Relaxed structures from a DFT study of CH3C(CH3)O adsorbed on Si-terminated C49-TiSi2(021) (axes a < c < b)

They can include metastable forms and reference structures, such as a clean host or a free molecule. Learned potentials proposed many of the starting structures, and made any amorphous part.

A slab (C3H6OSi60Ti30), relaxed in rev-vdW-DF2 with the first 50 atoms held:
100
Lattice="11.7086 0 0 -1.6479 11.592 0 0 0 25" pbc="T T F"
Si 1.822 2.099 6
Si 10.859 4.418 6
Si 8.188 6.736 6
Si 5.517 9.055 6
Si 2.845 11.373 6
Si 8.806 2.053 6.371
Si 6.135 4.371 6.371
Si 3.464 6.689 6.371
Si 0.793 9.008 6.371
Si 9.83 11.326 6.371
Ti 7.108 0.096 7.026
Ti 4.437 2.414 7.026
Ti 1.766 4.732 7.026
Ti -0.906 7.051 7.026
Ti 8.132 9.369 7.026
Ti 11.299 2.226 7.299
Ti 8.627 4.544 7.299
Ti 5.956 6.863 7.299
Ti 3.285 9.181 7.299
Ti 0.614 11.499 7.299
Si 9.6 0.269 7.954
Si 6.929 2.587 7.954
Si 4.258 4.906 7.954
Si 1.586 7.224 7.954
Si -1.085 9.543 7.954
Si 4.876 0.222 8.325
Si 2.205 2.541 8.325
Si -0.466 4.859 8.325
Si 8.571 7.177 8.325
Si 5.9 9.496 8.325
Si 0.732 0.844 9.162
Si 9.77 3.162 9.162
Si 7.098 5.481 9.162
Si 4.427 7.799 9.162
Si 1.756 10.117 9.162
Si 7.717 0.797 9.533
Si 5.045 3.115 9.533
Si 2.374 5.434 9.533
Si -0.297 7.752 9.533
Si 8.74 10.07 9.533
Ti 3.347 1.158 10.188
Ti 0.676 3.477 10.188
Ti 9.713 5.795 10.188
Ti 7.042 8.114 10.188
Ti 4.371 10.432 10.188
Ti 10.209 0.97 10.46
Ti 7.538 3.289 10.46
Ti 4.866 5.607 10.46
Ti 2.195 7.926 10.46
Ti -0.476 10.244 10.46
Si 5.849 1.336 11.133
Si 3.146 3.666 11.149
Si 9.553 8.267 11.149
Si 6.865 10.616 11.133
Si 0.499 5.971 11.196
Si 1.167 1.299 11.48
Si 10.155 3.606 11.489
Si 7.488 5.975 11.48
Si 4.835 8.283 11.508
Si 2.177 10.589 11.508
Si 6.011 4.264 12.306
Si 3.364 6.603 12.347
Si 0.721 8.896 12.347
Si 9.742 11.189 12.306
Si 8.716 1.948 12.364
Si 3.955 1.833 12.774
Si 1.22 4.137 12.829
Si 10.29 6.427 12.829
Si 7.625 8.811 12.774
Si 4.966 11.119 12.816
Ti 11.311 2.09 13.278
Ti 8.491 4.537 13.278
Ti 5.93 6.822 13.304
Ti 0.577 11.468 13.304
Ti 3.249 9.139 13.354
Ti 6.482 2.072 13.605
Ti 3.788 4.372 13.611
Ti 10.161 9.002 13.611
Ti 7.506 11.346 13.605
Ti 1.095 6.658 13.852
Si 2.165 2.402 14.305
Si 8.439 7.119 14.305
Si 4.807 0.162 14.361
Si 5.85 9.419 14.36
Si 10.619 4.141 14.6
Si 6.193 4.48 14.622
Si 9.93 11.398 14.622
Si 8.982 2.255 14.704
Si 3.609 6.806 14.659
Si 0.887 9.168 14.659
O 0.5 5.973 15.422
C -0.297 5.053 16.149
H 1.372 3.67 16.428
H 9.805 6.51 16.429
C 0.581 4.158 17.015
C 10.401 5.796 17.016
H -0.025 3.376 17.497
H 9.714 5.085 17.499
H 1.06 4.768 17.799
H -0.77 6.357 17.799

A slab (C3H6OSi60Ti30), relaxed in rev-vdW-DF2 with the first 50 atoms held:
100
Lattice="11.7086 0 0 -1.6479 11.592 0 0 0 25" pbc="T T F"
Si 1.822 2.099 6
Si 10.859 4.418 6
Si 8.188 6.736 6
Si 5.517 9.055 6
Si 2.845 11.373 6
Si 8.806 2.053 6.371
Si 6.135 4.371 6.371
Si 3.464 6.689 6.371
Si 0.793 9.008 6.371
Si 9.83 11.326 6.371
Ti 7.108 0.096 7.026
Ti 4.437 2.414 7.026
Ti 1.766 4.732 7.026
Ti -0.906 7.051 7.026
Ti 8.132 9.369 7.026
Ti 11.299 2.226 7.299
Ti 8.627 4.544 7.299
Ti 5.956 6.863 7.299
Ti 3.285 9.181 7.299
Ti 0.614 11.499 7.299
Si 9.6 0.269 7.954
Si 6.929 2.587 7.954
Si 4.258 4.906 7.954
Si 1.586 7.224 7.954
Si -1.085 9.543 7.954
Si 4.876 0.222 8.325
Si 2.205 2.541 8.325
Si -0.466 4.859 8.325
Si 8.571 7.177 8.325
Si 5.9 9.496 8.325
Si 0.732 0.844 9.162
Si 9.77 3.162 9.162
Si 7.098 5.481 9.162
Si 4.427 7.799 9.162
Si 1.756 10.117 9.162
Si 7.717 0.797 9.533
Si 5.045 3.115 9.533
Si 2.374 5.434 9.533
Si -0.297 7.752 9.533
Si 8.74 10.07 9.533
Ti 3.347 1.158 10.188
Ti 0.676 3.477 10.188
Ti 9.713 5.795 10.188
Ti 7.042 8.114 10.188
Ti 4.371 10.432 10.188
Ti 10.209 0.97 10.46
Ti 7.538 3.289 10.46
Ti 4.866 5.607 10.46
Ti 2.195 7.926 10.46
Ti -0.476 10.244 10.46
Si 5.841 1.337 11.13
Si 3.192 3.654 11.133
Si 0.5 5.977 11.13
Si 6.862 10.622 11.124
Si 9.535 8.277 11.162
Si 1.15 1.326 11.516
Si 10.193 3.645 11.517
Si 7.513 5.929 11.5
Si 4.827 8.28 11.499
Si 2.17 10.602 11.514
Si 8.718 1.948 12.31
Si 3.356 6.573 12.31
Si 0.697 8.904 12.316
Si 9.738 11.229 12.321
Si 6.072 4.27 12.37
Si 3.929 1.831 12.809
Si 1.294 4.141 12.773
Si 7.584 8.831 12.795
Si 4.937 11.096 12.806
Si 10.3 6.445 12.88
Ti 5.877 6.83 13.256
Ti 3.228 9.125 13.329
Ti 0.572 11.452 13.34
Ti 11.254 2.18 13.354
Ti 8.593 4.469 13.374
Ti 6.452 2.037 13.584
Ti 3.822 4.373 13.631
Ti 1.117 6.683 13.608
Ti 10.16 9.032 13.592
Ti 7.477 11.317 13.605
Si -0.443 4.699 14.338
Si 8.415 7.107 14.274
Si 5.778 9.403 14.347
Si 4.783 0.129 14.355
Si 2.134 2.466 14.364
Si 8.855 2.108 14.628
Si 3.545 6.785 14.619
Si 0.861 9.106 14.628
Si 9.913 11.427 14.638
Si 6.283 4.391 14.739
O 7.766 4.868 15.557
C 8.101 6.232 16.025
H 6.01 6.852 16.249
H 10.199 5.698 16.371
C 6.947 6.814 16.824
C 9.336 6.126 16.901
H 7.184 7.841 17.139
H 9.624 7.127 17.256
H 6.776 6.198 17.724
H 9.119 5.489 17.775

A slab (C3H6OSi60Ti30), relaxed in rev-vdW-DF2 with the first 50 atoms held:
100
Lattice="11.7086 0 0 -1.6479 11.592 0 0 0 25" pbc="T T F"
Si 1.822 2.099 6
Si 10.859 4.418 6
Si 8.188 6.736 6
Si 5.517 9.055 6
Si 2.845 11.373 6
Si 8.806 2.053 6.371
Si 6.135 4.371 6.371
Si 3.464 6.689 6.371
Si 0.793 9.008 6.371
Si 9.83 11.326 6.371
Ti 7.108 0.096 7.026
Ti 4.437 2.414 7.026
Ti 1.766 4.732 7.026
Ti -0.906 7.051 7.026
Ti 8.132 9.369 7.026
Ti 11.299 2.226 7.299
Ti 8.627 4.544 7.299
Ti 5.956 6.863 7.299
Ti 3.285 9.181 7.299
Ti 0.614 11.499 7.299
Si 9.6 0.269 7.954
Si 6.929 2.587 7.954
Si 4.258 4.906 7.954
Si 1.586 7.224 7.954
Si -1.085 9.543 7.954
Si 4.876 0.222 8.325
Si 2.205 2.541 8.325
Si -0.466 4.859 8.325
Si 8.571 7.177 8.325
Si 5.9 9.496 8.325
Si 0.732 0.844 9.162
Si 9.77 3.162 9.162
Si 7.098 5.481 9.162
Si 4.427 7.799 9.162
Si 1.756 10.117 9.162
Si 7.717 0.797 9.533
Si 5.045 3.115 9.533
Si 2.374 5.434 9.533
Si -0.297 7.752 9.533
Si 8.74 10.07 9.533
Ti 3.347 1.158 10.188
Ti 0.676 3.477 10.188
Ti 9.713 5.795 10.188
Ti 7.042 8.114 10.188
Ti 4.371 10.432 10.188
Ti 10.209 0.97 10.46
Ti 7.538 3.289 10.46
Ti 4.866 5.607 10.46
Ti 2.195 7.926 10.46
Ti -0.476 10.244 10.46
Si 3.167 3.652 11.14
Si 9.536 8.286 11.14
Si 5.864 1.341 11.155
Si 0.498 5.97 11.155
Si 6.868 10.631 11.155
Si 1.162 1.289 11.481
Si 10.186 3.642 11.503
Si 7.479 5.969 11.481
Si 4.83 8.267 11.506
Si 2.162 10.582 11.506
Si 6.029 4.222 12.302
Si 3.359 6.571 12.326
Si 0.69 8.887 12.326
Si 9.697 11.2 12.302
Si 8.776 2.017 12.459
Si 3.952 1.817 12.815
Si 1.255 4.138 12.826
Si 10.286 6.462 12.826
Si 7.609 8.805 12.815
Si 4.914 11.058 12.763
Ti 11.362 2.135 13.276
Ti 8.529 4.594 13.276
Ti 5.906 6.807 13.312
Ti 3.224 9.112 13.329
Ti 0.566 11.442 13.312
Ti 3.804 4.362 13.616
Ti 1.111 6.676 13.638
Ti 10.15 9.017 13.616
Ti 6.564 1.947 13.722
Ti 7.37 11.409 13.722
Si 4.748 0.091 14.347
Si 2.153 2.422 14.341
Si 8.461 7.109 14.341
Si 5.788 9.35 14.347
Si -0.587 4.72 14.464
Si 6.232 4.449 14.59
Si 3.547 6.778 14.642
Si 0.869 9.102 14.642
Si 9.894 11.433 14.59
Si 9.519 2.874 14.863
O 7.915 1.025 15.098
C 8.553 1.76 16.184
H 10.138 0.277 16.51
H 6.868 3.128 16.512
C 9.378 0.841 17.067
C 7.527 2.448 17.067
H 6.894 1.684 17.549
H 8.71 0.113 17.558
H 9.891 1.428 17.844
H 8.036 3.029 17.851

A slab (C3H6OSi60Ti30), relaxed in rev-vdW-DF2 with the first 50 atoms held:
100
Lattice="11.7086 0 0 -1.6479 11.592 0 0 0 25" pbc="T T F"
Si 1.822 2.099 6
Si 10.859 4.418 6
Si 8.188 6.736 6
Si 5.517 9.055 6
Si 2.845 11.373 6
Si 8.806 2.053 6.371
Si 6.135 4.371 6.371
Si 3.464 6.689 6.371
Si 0.793 9.008 6.371
Si 9.83 11.326 6.371
Ti 7.108 0.096 7.026
Ti 4.437 2.414 7.026
Ti 1.766 4.732 7.026
Ti -0.906 7.051 7.026
Ti 8.132 9.369 7.026
Ti 11.299 2.226 7.299
Ti 8.627 4.544 7.299
Ti 5.956 6.863 7.299
Ti 3.285 9.181 7.299
Ti 0.614 11.499 7.299
Si 9.6 0.269 7.954
Si 6.929 2.587 7.954
Si 4.258 4.906 7.954
Si 1.586 7.224 7.954
Si -1.085 9.543 7.954
Si 4.876 0.222 8.325
Si 2.205 2.541 8.325
Si -0.466 4.859 8.325
Si 8.571 7.177 8.325
Si 5.9 9.496 8.325
Si 0.732 0.844 9.162
Si 9.77 3.162 9.162
Si 7.098 5.481 9.162
Si 4.427 7.799 9.162
Si 1.756 10.117 9.162
Si 7.717 0.797 9.533
Si 5.045 3.115 9.533
Si 2.374 5.434 9.533
Si -0.297 7.752 9.533
Si 8.74 10.07 9.533
Ti 3.347 1.158 10.188
Ti 0.676 3.477 10.188
Ti 9.713 5.795 10.188
Ti 7.042 8.114 10.188
Ti 4.371 10.432 10.188
Ti 10.209 0.97 10.46
Ti 7.538 3.289 10.46
Ti 4.866 5.607 10.46
Ti 2.195 7.926 10.46
Ti -0.476 10.244 10.46
Si 3.173 3.651 11.136
Si 0.497 5.978 11.144
Si 9.565 8.289 11.132
Si 6.851 10.63 11.127
Si 5.852 1.317 11.153
Si 1.159 1.328 11.508
Si 10.182 3.637 11.509
Si 7.491 5.902 11.476
Si 4.8 8.265 11.482
Si 2.172 10.578 11.517
Si 8.715 1.94 12.315
Si 6.026 4.219 12.314
Si 3.338 6.569 12.315
Si 0.679 8.895 12.333
Si 9.753 11.228 12.309
Si 7.621 8.815 12.691
Si 3.934 1.813 12.821
Si 1.255 4.145 12.818
Si 10.293 6.479 12.901
Si 4.984 11.076 12.912
Ti 5.86 6.758 13.213
Ti 11.263 2.181 13.324
Ti 0.577 11.441 13.326
Ti 8.582 4.476 13.352
Ti 3.251 9.118 13.377
Ti 7.525 11.348 13.55
Ti 6.474 2.03 13.619
Ti 3.792 4.365 13.614
Ti 1.109 6.69 13.624
Ti 10.107 9.044 13.635
Si 8.253 6.995 14.208
Si 4.796 0.117 14.383
Si 2.128 2.446 14.365
Si -0.54 4.742 14.381
Si 5.932 9.157 14.375
Si 8.906 2.147 14.63
Si 6.22 4.464 14.628
Si 3.556 6.784 14.629
Si 0.859 9.113 14.642
Si 9.948 11.481 14.614
O 8.358 8.067 15.554
C 7.102 8.692 16.02
H 7.996 10.678 16.238
H 6.166 6.743 16.389
C 7.453 9.927 16.831
C 6.375 7.689 16.907
H 5.414 8.107 17.246
H 6.532 10.392 17.215
H 8.094 9.647 17.685
H 6.996 7.471 17.793
